Relaxed crystal structures

Ni2HfSn (Fm-3m), relaxed in PBEsol:
{"group": "Fm-3m", "cell": {"a": 6.199}, "sites": [["Ni", "8c", 0.25, 0.25, 0.25], ["Hf", "4a", 0, 0, 0], ["Sn", "4b", 0.5, 0.5, 0.5]]}

HfCrSi (Pnma), relaxed in PBEsol:
{"group": "Pnma", "cell": {"a": 6.654, "b": 3.411, "c": 7.791}, "sites": [["Hf", "4c", 0.043, 0.25, 0.1689], ["Cr", "4c", 0.1247, 0.25, 0.5598], ["Si", "4c", 0.2599, 0.25, 0.8667]]}
